Relaxed surfaces of TcLa23O47F (Pm)

Miller indices refer to the conventional cell with roughly a = 8.8 Å, b = 12.3 Å, c = 10.2 Å, beta = 91.0°. A slab's termination, or an adsorbate's site, needn't be the most stable one. Unless it was free, the lattice is the bulk crystal's, which may come from another functional.

A (011) slab (2 F, 46 La, 94 O and 2 Tc atoms, net moment 4 μB), relaxed in r2SCAN with the first 70 atoms held:
144
Lattice="8.8546 0 0 -0.1485 15.9655 0 0 0 31.7397" pbc="T T F"
O 6.498 0.965 12.156
La 0.194 6.382 12.277
La 4.046 6.566 12.412
O 4.324 9.226 12.434
O 6.529 11.93 12.45
O 0.297 4.187 12.735
O 4.212 4.283 12.85
La 6.813 9.565 12.88
O 2.026 12.424 13.039
O 6.526 6.874 13.059
La 1.765 9.807 13.118
O 4.282 15.158 13.143
O 2.058 7.43 13.485
La 4.539 12.809 13.498
O 4.32 10.123 13.615
La 8.349 12.999 13.724
O 8.646 15.672 13.715
O 2.218 2.366 13.858
O 8.548 10.635 14.131
La 2.444 0.065 14.181
O 1.989 13.376 14.174
La 6.273 0.243 14.402
O 6.55 3.008 14.358
La 0.194 3.353 14.817
O 8.539 5.94 14.826
O 6.373 13.861 14.753
O 8.752 0.667 14.851
La 4.046 3.453 15.022
O 4.573 6.261 15.209
O 6.652 8.301 15.246
Tc 6.706 6.324 15.284
O 4.315 1.116 15.443
O 6.526 4.037 15.438
La 1.886 6.659 15.684
O 2.044 9.344 15.68
O 4.282 12.049 15.749
O 2.058 4.359 16.059
La 4.529 9.667 16.217
O 4.155 7.17 16.294
O 8.646 12.524 16.355
O 2.046 15.279 16.444
La 8.383 9.874 16.464
F 0.126 7.582 16.785
O 2.019 10.269 16.838
La 2.295 12.919 16.789
La 6.125 13.106 17.003
O 6.421 15.76 17.018
O 8.786 2.522 17.137
O 6.652 5.941 17.224
O 6.35 10.769 17.323
La 0.202 0.168 17.464
O 8.603 13.474 17.499
O 4.324 3.011 17.645
La 4.037 0.361 17.693
O 4.166 13.978 18.044
La 6.813 3.391 18.056
O 6.529 0.749 18.156
La 1.765 3.583 18.336
O 2.044 6.187 18.327
O 4.315 8.97 18.441
O 2.045 1.232 18.732
O 4.32 4.018 18.734
La 4.529 6.659 18.739
O 8.345 9.159 18.666
La 8.383 6.866 18.986
O 2.069 12.2 18.998
O 8.548 4.436 19.328
O 2.019 7.166 19.44
La 2.098 9.857 19.498
La 6.28 9.953 19.613
O 2.014 3.881 7.696
O 4.485 5.488 8.145
O 5.074 1.039 8.362
F 8.727 0.897 8.535
La 4.444 3.206 8.467
O 8.733 5.93 8.561
La 8.64 3.204 8.658
O 2.22 8.679 8.759
La 2.384 6.33 8.937
O 6.51 9.123 9.073
O 2.124 3.71 9.154
La 6.269 6.461 9.225
O 6.537 4.069 9.434
O -0.015 11.834 9.361
La 0.197 9.544 9.612
O 8.714 6.848 9.734
O 4.232 12.291 9.709
La 4.003 9.679 9.858
O 6.497 14.947 10.047
La 6.793 12.705 10.222
O 4.374 7.405 10.262
O 6.504 9.955 10.308
La 1.726 12.871 10.488
O 2.046 15.495 10.493
O 4.396 2.465 10.654
O 8.638 2.52 10.717
La 4.727 0.024 10.766
La 8.474 0.138 10.901
O 2.062 10.581 10.935
O 4.22 13.162 10.895
O 2.22 5.671 11.185
O 8.66 13.734 11.519
O 2.145 0.483 11.557
La 2.235 3.262 11.644
La 6.405 3.293 11.727
O 6.55 5.952 11.89
O -0.069 8.817 11.884
O 6.336 12.558 19.605
O 8.669 15.354 19.716
O 6.346 7.446 19.976
La 8.71 12.961 19.973
La 4.055 13.063 20.204
O 6.522 2.586 20.262
O 4.168 15.734 20.34
La 6.842 0.331 20.696
O 4.021 10.777 20.708
La 1.754 0.461 20.934
O 2.049 3.118 20.884
O 4.23 5.708 20.916
O 0.045 10.896 20.899
La 4.563 3.469 21.303
O 4.296 0.802 21.413
O 8.665 6.291 21.527
La 8.349 3.646 21.572
O 1.992 8.87 21.664
O 1.779 13.923 21.688
O 8.637 1.319 21.799
La 2.305 6.572 21.957
O 2.067 3.909 22.145
O 6.413 9.381 22.071
O 6.907 14.206 22.114
La 6.133 6.794 22.274
O 6.332 4.432 22.459
La 0 9.698 22.725
O 8.672 7.118 22.762
La 3.982 9.834 22.826
O 4.042 7.556 23.087
O 4.966 12.404 23.12
O 6.478 9.186 23.53
Tc 6.521 13.165 23.49
O 8.055 12.208 23.63
La 1.535 13.034 23.615
O 1.971 11 23.68
O 6.391 13.992 24.973

A (10-1) slab (2 F, 46 La, 94 O and 2 Tc atoms, net moment 3.1 μB), relaxed in r2SCAN with the first 57 atoms held:
144
Lattice="12.2346 0 0 0 13.454 0 0 0 29.0885" pbc="T T F"
O 1.945 5.871 12.111
O 6.117 5.878 12.142
O 10.289 5.871 12.111
O 2.06 12.635 12.136
O 10.175 12.635 12.136
O 0 2.874 12.176
O 6.117 12.681 12.151
O 4.104 3.038 12.639
O 8.131 3.038 12.639
O 0 9.736 12.654
O 4.089 9.821 12.683
O 8.146 9.821 12.683
La 4.061 0.632 13.001
La 8.174 0.632 13.001
La 4.093 7.378 13.027
La 8.141 7.378 13.027
La 0 0.597 13.13
La 0 7.298 13.162
La 1.977 3.817 13.644
La 10.258 3.817 13.644
La 1.963 10.555 13.63
La 10.272 10.555 13.63
La 6.117 3.825 13.662
La 6.117 10.597 13.68
O 2.004 1.392 14.031
O 6.117 1.371 13.996
O 10.231 1.392 14.031
O 2.097 8.191 14.012
O 6.117 8.163 14.018
O 10.138 8.191 14.012
O 0 11.975 14.345
O 0 4.558 14.408
O 4.057 5.305 14.518
O 8.178 5.305 14.518
O 3.984 11.987 14.571
O 8.251 11.987 14.571
O 4.063 6.411 15.513
O 8.172 6.411 15.513
O 0 6.904 15.536
O 4.055 13.114 15.533
O 8.179 13.114 15.533
O 0 12.784 15.58
O 6.117 3.55 16.042
O 2.117 3.551 16.073
O 10.118 3.551 16.073
O 6.117 10.353 16.082
O 1.54 10.418 16.298
O 10.695 10.418 16.298
La 6.117 1.116 16.392
La 2.031 1.156 16.437
La 10.204 1.156 16.437
La 1.963 7.815 16.359
La 10.272 7.815 16.359
La 6.117 7.907 16.393
La 0 4.388 16.821
La 4.087 4.343 17.042
La 8.147 4.343 17.042
O 3.067 4.792 8.427
O 9.168 4.792 8.427
O 4.223 5.441 8.627
O 8.012 5.441 8.627
O 0 12.127 9.035
O 4.069 12.163 9.096
O 8.165 12.163 9.096
O 2.065 9.121 9.432
O 10.17 9.121 9.432
O 6.117 2.387 9.517
O 0 4.879 9.546
O 6.117 9.119 9.457
La 2.086 13.182 9.607
La 10.149 13.182 9.607
O 1.398 2.554 9.73
O 10.836 2.554 9.73
La 6.117 6.891 9.721
La 6.117 13.412 9.669
La 2.018 6.86 9.781
La 10.216 6.86 9.781
La 0 10.021 10.149
La 4.092 10.063 10.207
La 8.142 10.063 10.207
La 4.136 3.252 10.301
La 8.098 3.252 10.301
Tc 0 3.359 10.376
O 0 7.553 10.65
O 3.883 1.01 10.657
O 8.352 1.01 10.657
O 4.072 7.477 10.687
O 8.162 7.477 10.687
F 0 0.587 10.831
O 2.046 4.688 11.233
O 10.188 4.688 11.233
O 6.117 4.772 11.154
O 2.011 11.43 11.27
O 10.224 11.43 11.27
O 6.117 11.504 11.25
La 4.071 11.116 17.035
La 8.163 11.116 17.035
Tc 0 11.252 17.061
O 0 1.841 17.256
O 4.035 8.711 17.279
O 8.2 8.711 17.279
O 4.085 1.899 17.432
O 8.149 1.899 17.432
O 1.848 12.408 17.731
O 10.386 12.408 17.731
F 0 8.334 17.793
O 2.023 5.804 17.939
O 10.212 5.804 17.939
O 6.117 12.469 17.892
O 6.117 5.831 17.98
O 1.96 0.044 18.719
O 10.275 0.044 18.719
O 0 10.809 18.721
O 6.117 0.171 18.817
O 2.188 6.885 18.945
O 10.047 6.885 18.945
O 6.117 6.938 18.976
O 0 3.903 19.174
O 4.067 10.775 19.267
O 8.168 10.775 19.267
O 4.084 4.225 19.484
O 8.151 4.225 19.484
La 4.051 8.569 19.702
La 8.183 8.569 19.702
La 0 1.423 19.788
La 4.066 1.528 19.885
La 8.168 1.528 19.885
La 1.819 4.691 20.242
La 10.415 4.691 20.242
La 0 8.158 20.187
La 6.117 4.683 20.282
La 6.117 11.709 20.421
La 2.117 11.71 20.488
La 10.117 11.71 20.488
O 1.993 2.398 20.568
O 10.241 2.398 20.568
O 6.117 2.486 20.62
O 6.117 9.245 20.625
O 1.987 9.307 20.668
O 10.248 9.307 20.668
O 0 12.695 20.878
O 4.057 12.912 21.005
O 8.177 12.912 21.005
O 0 6.026 21.068

A (021) slab (2 F, 46 La, 94 O and 2 Tc atoms, net moment 4 μB), relaxed in r2SCAN with the first 59 atoms held:
144
Lattice="8.8546 0 0 -0.297 23.886 0 0 0 27.2109" pbc="T T F"
O 8.752 2.969 11.526
La 4.391 22.8 11.507
O 2.069 15.225 11.647
O 4.175 19.066 11.681
La 8.2 23.053 11.658
O 4.315 3.588 11.937
O 6.652 8.731 12.031
La 6.665 19.533 11.991
O 1.84 23.558 11.959
La 1.616 19.839 12.135
O 4.315 11.991 12.183
O 6.402 15.82 12.202
O 6.521 0.32 12.345
O 8.345 12.244 12.334
La 0.046 16.329 12.468
La 3.897 16.547 12.535
O 4.171 20.302 12.501
O 8.4 20.955 12.82
La 2.098 13.177 12.89
O 2.044 9.326 12.992
La 6.28 13.305 12.967
O 6.378 17.051 13.045
O -0.069 5.473 13.074
La 4.529 9.907 13.225
O 1.909 17.716 13.264
O 4.324 6.102 13.393
La 8.383 10.184 13.391
O 2.195 2.216 13.476
O 0.148 14.406 13.623
La 6.813 6.597 13.656
O 2.019 10.616 13.72
O 4.063 14.535 13.7
O 6.57 2.859 13.859
La 1.765 6.87 13.857
O 4.134 22.823 13.882
O 4.32 7.411 14.09
O 6.35 11.174 14.137
La 0.202 3.358 14.157
La 4.037 3.615 14.31
O 8.497 23.47 14.298
O 8.548 8.002 14.513
La 2.444 0.101 14.578
O 6.529 4.135 14.62
O 6.503 19.117 14.641
La 6.273 0.348 14.718
O 1.896 20.246 14.707
O 2.045 4.78 15.005
O 8.391 16.75 15.021
O 8.752 0.859 15.065
La 4.381 20.727 15.108
O 2.069 13.057 15.283
O 4.425 17.179 15.277
Tc 6.558 17.263 15.327
La 8.234 21.005 15.273
O 4.315 1.514 15.414
O 6.402 13.828 15.543
O 1.87 21.5 15.497
La 1.737 17.711 15.594
O 4.282 9.825 15.652
O 3.934 20.928 7.769
O -0.191 20.444 7.873
O 2.102 17.347 8.382
O 6.366 17.923 8.531
La 6.716 21.488 8.564
La 1.554 21.761 8.667
O 4.312 14.082 8.83
La 0.064 18.354 8.908
O 8.636 14.563 9.048
La 3.873 18.765 9.11
O 4.164 21.425 9.147
La 2.323 15.24 9.322
O 8.444 22.821 9.271
O 1.985 11.413 9.366
O 6.378 19.121 9.41
O 6.617 10.321 9.497
La 6.076 15.412 9.522
O 5.276 7.468 9.566
O 8.576 15.832 9.829
O 1.819 19.822 9.786
O 7.97 7.762 9.879
La 4.466 11.951 9.918
O 6.462 4.657 10.02
O 2.176 4.373 10.148
La 8.413 12.223 10.089
Tc 6.418 8.648 10.19
O 4.218 16.621 10.198
O 2.005 12.578 10.296
La 2.12 8.988 10.437
O 4.427 1.059 10.527
O 6.392 13.298 10.56
O 8.769 1.737 10.699
La 0.104 5.366 10.695
La 4.083 5.536 10.797
O 4.202 9.591 10.757
O 6.422 21.602 10.838
F 0.148 10.045 11.019
La 2.444 2.187 11.103
O 1.888 22.286 11.189
La 6.282 2.435 11.289
O -0.222 18.456 11.259
O 6.578 5.158 11.402
O 2.036 6.937 11.362
O 6.195 22.095 15.828
O 6.52 6.549 15.94
O 8.68 10.565 15.947
La 0.063 14.344 15.854
La 3.91 14.41 16.041
O 4.007 18.4 15.983
O 6.39 15.162 16.221
F -0.068 18.962 16.301
O 2.06 7.352 16.355
La 2.333 11.01 16.357
O 8.787 3.418 16.459
La 6.127 11.165 16.535
O 1.922 15.61 16.48
La 4.576 7.72 16.708
O 8.651 11.795 16.795
O 2.218 0.092 16.859
O 4.349 4.143 16.854
La 8.37 7.939 16.919
O 4.138 12.296 17.088
O 6.488 17.715 17.138
La 6.845 4.478 17.164
O 6.596 0.735 17.328
O 2.064 8.534 17.258
La 1.784 4.723 17.382
O 4.179 20.745 17.417
O 6.348 9.035 17.463
O 4.342 5.368 17.697
O 8.249 21.108 17.661
La 0.273 1.234 17.764
La 4.053 1.456 17.813
O 8.576 5.882 17.899
O 6.557 2.045 18.032
O 1.865 18.296 18.248
O 2.094 2.674 18.301
La 1.928 22.127 18.293
La 5.994 22.133 18.263
La 4.351 18.799 18.39
La 8.233 19.131 18.563
O 4.001 23.258 18.792
O 1.871 19.571 19.022
O 0.31 23.41 19.102
O 6.161 19.863 19.273

A (100) slab (2 F, 46 La, 94 O and 2 Tc atoms, net moment 2 μB), relaxed in r2SCAN with the first 86 atoms held:
144
Lattice="10.2584 0 0 0 12.2346 0 0 0 33.3687" pbc="T T F"
La 10.208 0 12.06
O 3.151 2.025 12.24
O 9.015 2.004 12.215
O 1.669 2.06 12.244
O 1.624 6.117 12.225
O 3.107 6.117 12.209
O 9.055 6.117 12.203
O 1.669 10.175 12.244
O 3.151 10.21 12.24
O 9.015 10.231 12.215
La 4.924 0 12.345
O 6.046 2.117 12.332
O 6.067 6.117 12.31
O 6.046 10.118 12.332
La 4.812 4.087 12.541
La 4.812 8.147 12.541
La 7.61 2.031 14.183
La 7.67 6.117 14.175
La 7.61 10.204 14.183
O 0.712 0 14.341
O 6.476 0 14.333
O 6.427 4.093 14.435
O 6.427 8.142 14.435
O 3.511 0 14.542
O 0.555 3.984 14.503
O 3.428 4.089 14.508
O 9.332 4.055 14.486
O 3.428 8.146 14.508
O 9.332 8.179 14.486
O 0.555 8.251 14.503
O 9.549 0 14.739
La 2.252 1.963 14.737
La 2.188 6.117 14.747
La 2.252 10.272 14.737
La 5.041 4.093 16.374
La 5.041 8.141 16.374
La 5.013 0 16.528
O 3.781 2.097 16.58
O 3.798 6.117 16.604
O 3.781 10.138 16.58
O 6.779 1.945 16.676
O 8.268 1.851 16.674
O 0.791 6.117 16.716
O 6.753 6.117 16.695
O 8.239 6.117 16.675
O 6.779 10.289 16.676
O 8.268 10.383 16.674
O 0.599 1.54 16.836
O 0.599 10.695 16.836
Tc 9.616 0 16.873
La 9.855 4.028 16.984
La 9.855 8.207 16.984
O 3.747 0 18.575
La 2.519 1.963 18.596
La 2.427 6.117 18.56
La 2.519 10.272 18.596
O 8.992 0 18.697
O 1.217 4.044 18.742
O 1.217 8.19 18.742
O 4.133 4.063 18.882
O 5.621 4.057 18.861
O 8.564 4.104 18.938
O 8.564 8.131 18.938
O 4.133 8.172 18.882
O 5.621 8.178 18.861
F 1.283 0 19.175
La 7.316 1.977 19.183
La 7.298 6.117 19.19
La 7.316 10.258 19.183
O 6.255 0 19.27
La 10.137 4.061 20.794
La 10.137 8.174 20.794
La 10.08 0 20.914
O 3.023 2.025 21.093
O 8.887 2.004 21.069
O 1.541 2.06 21.098
O 1.496 6.117 21.078
O 2.978 6.117 21.063
O 8.927 6.117 21.057
O 1.541 10.175 21.098
O 3.023 10.21 21.093
O 8.887 10.231 21.069
La 4.795 0 21.199
O 5.918 2.117 21.186
O 5.939 6.117 21.163
O 5.918 10.118 21.186
O 9.084 1.316 7.376
O 9.084 10.919 7.376
O 1.271 6.117 7.949
Tc 9.973 0 8.132
O 1.14 1.264 8.209
La 10.117 4.271 8.2
O 8.781 6.117 8.194
La 10.117 7.964 8.2
O 1.14 10.971 8.209
La 2.699 6.117 9.747
O 9.281 0 9.76
La 2.785 1.92 9.779
La 2.785 10.314 9.779
O 4.05 0 9.944
O 1.433 4.064 9.925
O 1.433 8.171 9.925
O 4.325 4.028 9.989
O 5.809 4.06 10.025
O 4.325 8.207 9.989
O 5.809 8.174 10.025
O 8.782 4.016 10.078
O 8.782 8.219 10.078
La 7.488 6.117 10.263
La 7.357 2.078 10.393
La 7.357 10.157 10.393
F 1.593 0 10.54
O 6.779 0 10.747
La 0.036 4.055 11.969
La 0.036 8.18 11.969
La 4.702 4.067 21.383
La 4.702 8.168 21.383
O 6.285 0 23.079
La 7.419 6.117 23.091
La 7.44 2.024 23.152
O 6.274 4.122 23.207
O 6.274 8.112 23.207
La 7.44 10.211 23.152
O 3.343 0 23.279
O 3.311 4.051 23.32
O 9.278 4.115 23.342
O 9.278 8.12 23.342
O 3.311 8.183 23.32
O 0.403 0 23.403
O 9.236 0 23.369
O 0.402 4.119 23.377
O 0.402 8.116 23.377
La 2.159 1.983 23.631
La 2.267 6.117 23.627
La 2.159 10.252 23.631
La 4.969 0 25.121
O 6.312 2.003 25.146
O 6.312 10.232 25.146
La 4.944 3.901 25.201
La 4.944 8.334 25.201
O 3.742 6.117 25.281
O 3.467 2.019 25.372
O 6.223 6.117 25.383
O 3.467 10.216 25.372

A (010) slab (2 F, 46 La, 94 O and 2 Tc atoms, net moment 6 μB), relaxed in r2SCAN with the first 72 atoms held:
144
Lattice="8.8546 0 0 -0.297 20.5147 0 0 0 27.8746" pbc="T T F"
O 6.498 4.004 11.841
O 2.218 6.207 11.821
O 6.35 14.261 11.841
O 2.069 16.464 11.821
O 2.193 1.829 11.877
O 2.167 3.311 11.913
La 4.046 7.798 11.906
O 2.058 9.174 11.933
O 2.044 12.087 11.877
O 2.019 13.568 11.913
La 3.897 18.055 11.906
O 1.909 19.432 11.933
La 4.678 2.448 11.975
La 8.531 2.771 11.975
O 6.55 7.003 11.992
La 0.194 7.576 11.96
La 4.529 12.706 11.975
La 8.383 13.028 11.975
O 6.402 17.26 11.992
La 0.046 17.834 11.96
O 6.526 8.491 12.086
O 6.378 18.749 12.086
O 6.8 0.826 12.398
O 6.652 11.084 12.398
La 2.034 0.107 13.937
O 4.304 0.903 13.937
F 0.274 1.544 13.937
O 4.464 3.705 13.937
O 8.493 3.998 13.937
La 2.247 5.085 13.937
La 6.428 5.234 13.937
O 0.297 6.516 13.937
O 4.212 6.666 13.937
O 8.539 9.245 13.937
O 4.573 9.745 13.937
Tc 6.706 9.843 13.937
La 1.886 10.364 13.937
O 4.155 11.16 13.937
F 0.126 11.801 13.937
O 4.315 13.962 13.937
O 8.345 14.256 13.937
La 2.098 15.342 13.937
La 6.28 15.492 13.937
O 0.148 16.774 13.937
O 4.063 16.923 13.937
O 8.391 19.502 13.937
O 4.425 20.002 13.937
Tc 6.558 20.1 13.937
O 6.8 0.826 15.477
O 6.652 11.084 15.477
O 6.526 8.491 15.789
O 6.378 18.749 15.789
La 4.678 2.448 15.9
La 8.531 2.771 15.9
O 6.55 7.003 15.883
La 0.194 7.576 15.914
O 2.058 9.174 15.941
La 4.529 12.706 15.9
La 8.383 13.028 15.9
O 6.402 17.26 15.883
La 0.046 17.834 15.914
O 1.909 19.432 15.941
O 2.193 1.829 15.997
O 2.167 3.311 15.962
O 6.498 4.004 16.034
La 4.046 7.798 15.968
O 2.044 12.087 15.997
O 2.019 13.568 15.962
O 6.35 14.261 16.034
La 3.897 18.055 15.968
O 2.218 6.207 16.054
O 2.069 16.464 16.054
O 1.841 11.682 7.639
O 6.517 19.052 7.704
O 6.341 14.122 7.882
O 2.06 16.614 7.868
La 0.125 17.909 7.931
O 1.9 19.42 7.935
O 6.524 11.323 7.985
La 8.276 12.819 7.968
La 3.842 18.163 8.002
La 4.577 12.556 8.05
O 6.412 17.773 8.445
O 2.008 12.844 8.546
O 4.259 9.64 9.771
O -0.212 14.644 9.814
La 2.273 15.227 9.81
La 6.141 15.527 9.782
O 8.611 16.131 9.82
O 4.104 16.835 9.838
La 1.897 0.184 9.903
O 4.531 0.625 9.917
O -0.05 4.361 9.938
La 6.231 5.208 9.945
O -0.04 9.02 9.931
La 1.743 10.491 9.909
O 8.468 11.793 9.948
O 4.319 13.92 9.853
O -0.131 18.997 9.856
O 4.178 19.66 9.946
O 8.657 1.244 10.037
O 4.396 3.723 9.963
La 2.482 5.009 9.957
O 8.718 5.847 10.014
O 4.345 6.51 9.95
La 6.82 10.056 9.983
O 4.332 11.093 10.047
La 6.686 20.247 9.991
O 4.48 0.835 17.828
O 8.508 11.502 17.838
O 8.616 1.536 17.927
O 4.326 9.403 17.928
La 6.834 9.989 17.884
O 4.248 13.981 17.911
O -0.198 14.618 17.937
La 2.333 15.266 17.917
La 6.083 15.466 17.929
O 8.569 16.104 17.861
O 4.197 16.767 17.924
O -0.188 19.278 17.944
La 6.671 20.314 17.892
La 1.891 0.233 17.966
O 4.467 3.663 18.021
O 4.252 6.578 18.036
O 0.017 8.74 18.019
La 1.749 10.441 17.971
O 4.383 10.882 17.958
O -0.063 4.387 18.061
La 2.421 4.969 18.065
La 6.289 5.269 18.093
O 8.759 5.874 18.055
O 4.11 19.898 18.103
O 2.156 2.586 19.328
O 6.56 7.515 19.43
La 4.726 2.298 19.824
O 6.673 1.066 19.889
La 8.424 2.561 19.906
La 0.273 7.651 19.944
La 3.99 7.905 19.873
O 2.049 9.163 19.94
O 6.49 3.865 19.992
O 2.208 6.357 20.007
O 1.989 1.424 20.236
O 6.665 8.795 20.17
